Relaxed structures: I4/mmm Ba2ZrO4(001) on P63/mmc MoSe2(0001)

5 cells of Ba2ZrO4(001) on 9 of MoSe2(0001), with [1-10] along [1-100]; the film is strained by +0.8% and −3.1% in the plane and +1.0% along its normal. The learned potential PET-MAD placed the film on the substrate, for up to three pairs of terminations. DFT then relaxed up to 6 Å on each side of the interface, with the rest of the substrate held and the rest of the film rigid, and the same atoms of each slab alone.

The interface (30 Ba, 36 Mo, 60 O, 72 Se and 15 Zr atoms), relaxed in r2SCAN+rVV10:
213
Lattice="0 5.733 0 -14.8948 -2.8665 0 0 0 57.6" pbc="T T F"
Se -13.235 -1.911 6.855
Se -14.89 0.955 6.855
Se -11.58 0.955 6.855
Se -8.27 0.955 6.855
Se -4.96 0.955 6.855
Se -1.65 0.955 6.855
Se -9.925 3.822 6.855
Se -6.615 3.822 6.855
Se -3.305 3.822 6.855
Mo -14.892 -0.956 8.509
Mo -11.582 -0.956 8.509
Mo -8.272 -0.956 8.509
Mo -13.237 1.91 8.509
Mo -9.927 1.91 8.509
Mo -6.617 1.91 8.509
Mo -3.307 1.91 8.509
Mo -4.962 4.777 8.509
Mo -1.652 4.777 8.509
Se -13.237 -1.913 10.158
Se -14.892 0.954 10.158
Se -11.582 0.954 10.158
Se -8.273 0.954 10.158
Se -4.963 0.954 10.158
Se -1.653 0.954 10.158
Se -9.928 3.821 10.158
Se -6.617 3.821 10.158
Se -3.308 3.82 10.158
Se -11.585 -0.955 13.443
Se -8.275 -0.956 13.443
Se -4.965 -0.956 13.443
Se -13.24 1.911 13.443
Se -9.93 1.911 13.443
Se -6.62 1.911 13.443
Se -3.31 1.911 13.443
Se 0 1.911 13.443
Se -1.655 4.777 13.443
Mo -13.24 -1.911 15.102
Mo -9.93 -1.911 15.102
Mo -11.585 0.955 15.102
Mo -8.275 0.955 15.102
Mo -4.965 0.955 15.102
Mo -1.655 0.955 15.102
Mo -6.62 3.822 15.102
Mo -3.31 3.822 15.102
Mo 0 3.822 15.102
Se -11.585 -0.955 16.762
Se -8.275 -0.956 16.762
Se -4.965 -0.956 16.762
Se -13.24 1.911 16.762
Se -9.93 1.911 16.762
Se -6.62 1.911 16.762
Se -3.31 1.911 16.762
Se 0 1.911 16.762
Se -1.655 4.777 16.762
Se -13.24 -1.911 20.006
Se -9.93 -1.911 20.006
Se -11.585 0.955 20.006
Se -8.275 0.955 20.006
Se -4.965 0.955 20.006
Se -1.655 0.955 20.006
Se -6.62 3.822 20.006
Se -3.31 3.822 20.006
Se 0 3.822 20.006
Mo -11.585 -0.955 21.665
Mo -8.275 -0.956 21.665
Mo -4.965 -0.956 21.665
Mo -13.24 1.911 21.665
Mo -9.93 1.911 21.665
Mo -6.62 1.911 21.665
Mo -3.31 1.911 21.665
Mo 0 1.911 21.665
Mo -1.655 4.777 21.665
Se -13.24 -1.911 23.325
Se -9.93 -1.911 23.325
Se -11.585 0.955 23.325
Se -8.275 0.955 23.325
Se -4.965 0.955 23.325
Se -1.655 0.955 23.325
Se -6.62 3.822 23.325
Se -3.31 3.822 23.325
Se 0 3.822 23.325
Se -11.589 -0.962 26.565
Se -8.277 -0.964 26.563
Se -13.24 1.905 26.566
Se -9.93 1.904 26.562
Se -6.619 1.904 26.565
Se -3.313 1.904 26.564
Se -0.003 1.904 26.563
Se -4.967 4.771 26.568
Se -1.657 4.77 26.564
Mo -13.245 -1.916 28.22
Mo -11.582 0.949 28.219
Mo -8.275 0.948 28.219
Mo -1.658 0.949 28.219
Mo -4.966 0.951 28.222
Mo -9.933 3.814 28.219
Mo -6.624 3.814 28.221
Mo -3.31 3.813 28.221
Mo -0.001 3.813 28.22
Se -11.587 -0.969 29.876
Se -8.284 -0.954 29.874
Se -13.24 1.896 29.873
Se -9.921 1.91 29.877
Se -6.626 1.901 29.881
Se -3.306 1.903 29.884
Se -0.011 1.907 29.88
Se -4.967 4.76 29.872
Se -1.653 4.781 29.873
O -13.888 0.458 32.998
O -7.83 0.493 33.011
O -1.774 0.506 33.001
O -10.744 3.339 32.985
O -4.921 3.302 32.987
Ba -13.828 -2.387 33.073
Ba -10.776 0.473 33.076
Ba -4.889 0.497 33.082
Ba -7.83 3.328 33.084
Ba -1.84 3.318 33.083
O -12.37 -1.034 35.038
O -12.229 1.83 35.03
O -3.353 4.763 35.021
O -6.372 -0.989 35.088
O -9.385 -0.894 35.092
Zr -13.788 0.471 35.078
Zr -7.834 0.476 35.097
Zr -1.871 0.476 35.079
O -6.312 1.873 35.116
O -3.374 1.894 35.05
O -9.261 1.97 35.105
O -0.433 1.959 35.148
Zr -10.812 3.339 35.061
Zr -4.853 3.338 35.064
O -0.334 4.824 35.122
Ba -13.774 -2.393 37.103
Ba -10.822 0.475 37.104
Ba -4.84 0.471 37.102
Ba -7.831 3.343 37.104
Ba -1.891 3.344 37.102
O -13.732 0.481 37.227
O -7.836 0.462 37.24
O -1.929 0.458 37.229
O -10.845 3.34 37.216
O -4.818 3.353 37.218
O -13.79 -2.394 39.733
O -10.811 0.472 39.733
O -4.853 0.472 39.733
O -7.832 3.339 39.733
O -1.874 3.339 39.733
Ba -13.79 0.474 39.856
Ba -7.832 0.474 39.856
Ba -1.874 0.474 39.856
Ba -10.811 3.341 39.856
Ba -4.853 3.341 39.856
Zr -13.79 -2.393 41.865
O -12.299 -0.961 41.866
O -9.322 -0.96 41.864
O -6.341 -0.961 41.866
Zr -10.811 0.474 41.865
Zr -4.853 0.474 41.865
O -12.301 1.907 41.864
O -9.32 1.905 41.866
O -6.343 1.907 41.864
O -3.362 1.905 41.866
O -0.385 1.907 41.864
Zr -7.832 3.34 41.865
Zr -1.874 3.34 41.865
O -3.364 4.774 41.864
O -0.383 4.772 41.866
Ba -13.789 0.475 43.874
Ba -7.831 0.475 43.874
Ba -1.873 0.475 43.874
Ba -10.81 3.341 43.874
Ba -4.852 3.341 43.874
O -13.79 -2.393 43.998
O -10.811 0.474 43.998
O -4.853 0.474 43.998
O -7.832 3.341 43.998
O -1.874 3.341 43.998
O -13.793 0.476 46.492
O -7.835 0.476 46.492
O -1.877 0.476 46.492
O -10.814 3.342 46.492
O -4.856 3.342 46.492
Ba -13.791 -2.39 46.621
Ba -10.813 0.476 46.621
Ba -4.854 0.476 46.621
Ba -7.833 3.343 46.621
Ba -1.876 3.343 46.621
O -12.308 -0.963 48.647
O -9.324 -0.959 48.649
O -6.35 -0.963 48.647
O -12.303 1.907 48.649
O -9.329 1.903 48.647
O -6.345 1.907 48.649
O -3.371 1.903 48.647
O -0.387 1.907 48.649
O -3.366 4.774 48.649
O -0.392 4.77 48.647
Zr -13.791 0.475 48.652
Zr -7.833 0.475 48.652
Zr -1.875 0.475 48.652
Zr -10.812 3.341 48.652
Zr -4.854 3.341 48.652
Ba -13.783 -2.389 50.63
Ba -10.804 0.478 50.63
Ba -4.846 0.478 50.63
Ba -7.825 3.345 50.63
Ba -1.867 3.345 50.63
O -13.796 0.472 50.731
O -7.838 0.472 50.731
O -1.88 0.472 50.731
O -10.817 3.339 50.731
O -4.859 3.339 50.731

The strained slab of I4/mmm Ba2ZrO4(001) alone (30 Ba, 60 O and 15 Zr atoms), relaxed in r2SCAN+rVV10:
105
Lattice="0 5.733 0 -14.8948 -2.8665 0 0 0 32" pbc="T T F"
O -13.628 0.482 7.13
O -7.833 0.469 7.125
O -2.038 0.462 7.13
Ba -13.71 -2.394 7.23
Ba -10.829 0.474 7.234
Ba -4.838 0.473 7.236
O -10.891 3.34 7.155
Ba -7.833 3.343 7.247
O -4.779 3.347 7.155
Ba -1.958 3.346 7.23
O -0.406 1.928 9.122
O -0.367 4.794 9.132
O -9.332 -0.952 9.202
O -6.345 -0.961 9.205
Zr -13.791 0.474 9.2
Zr -7.833 0.475 9.201
Zr -1.875 0.475 9.2
O -9.311 1.921 9.199
O -6.348 1.912 9.2
Zr -10.813 3.339 9.242
Zr -4.853 3.339 9.243
O -12.322 -0.982 9.28
O -12.285 1.891 9.285
O -3.377 1.897 9.277
O -3.352 4.758 9.285
Ba -13.816 -2.394 11.248
Ba -1.849 3.339 11.248
Ba -10.8 0.472 11.252
Ba -4.867 0.473 11.252
Ba -7.833 3.341 11.254
O -13.873 0.471 11.357
O -7.835 0.474 11.358
O -1.795 0.478 11.357
O -10.763 3.342 11.383
O -4.905 3.339 11.384
O -13.79 -2.393 13.877
O -10.811 0.473 13.877
O -4.854 0.473 13.877
O -7.832 3.34 13.877
O -1.875 3.34 13.877
Ba -13.79 0.475 13.999
Ba -7.832 0.475 13.999
Ba -1.874 0.475 13.999
Ba -10.811 3.342 13.999
Ba -4.853 3.342 13.999
Zr -13.79 -2.392 16.009
O -12.299 -0.96 16.01
O -9.322 -0.959 16.007
O -6.341 -0.96 16.01
Zr -10.811 0.474 16.009
Zr -4.853 0.474 16.009
O -12.301 1.908 16.007
O -9.32 1.906 16.01
O -6.343 1.908 16.007
O -3.362 1.906 16.01
O -0.385 1.908 16.007
Zr -7.832 3.341 16.009
Zr -1.874 3.341 16.009
O -3.364 4.774 16.007
O -0.383 4.773 16.01
Ba -13.789 0.475 18.018
Ba -7.831 0.475 18.018
Ba -1.873 0.475 18.018
Ba -10.81 3.342 18.018
Ba -4.852 3.342 18.018
O -13.79 -2.392 18.141
O -10.811 0.475 18.141
O -4.853 0.475 18.141
O -7.832 3.341 18.141
O -1.874 3.341 18.141
O -13.793 0.477 20.636
O -7.835 0.477 20.636
O -1.877 0.477 20.636
O -10.814 3.343 20.636
O -4.856 3.343 20.636
Ba -13.792 -2.389 20.765
Ba -10.813 0.477 20.765
Ba -4.855 0.477 20.765
Ba -7.834 3.344 20.765
Ba -1.876 3.344 20.765
O -12.308 -0.962 22.791
O -9.324 -0.958 22.792
O -6.35 -0.962 22.791
Zr -13.791 0.475 22.796
Zr -7.833 0.475 22.796
Zr -1.875 0.475 22.796
O -12.303 1.908 22.792
O -9.329 1.904 22.791
O -6.345 1.908 22.792
O -3.371 1.904 22.791
O -0.387 1.908 22.792
Zr -10.812 3.342 22.796
Zr -4.854 3.342 22.796
O -3.366 4.775 22.792
O -0.392 4.771 22.791
Ba -13.783 -2.388 24.773
Ba -10.804 0.479 24.773
Ba -4.846 0.479 24.773
Ba -7.825 3.345 24.773
Ba -1.867 3.345 24.773
O -13.796 0.473 24.874
O -7.838 0.473 24.874
O -1.881 0.473 24.874
O -10.817 3.34 24.874
O -4.859 3.34 24.874
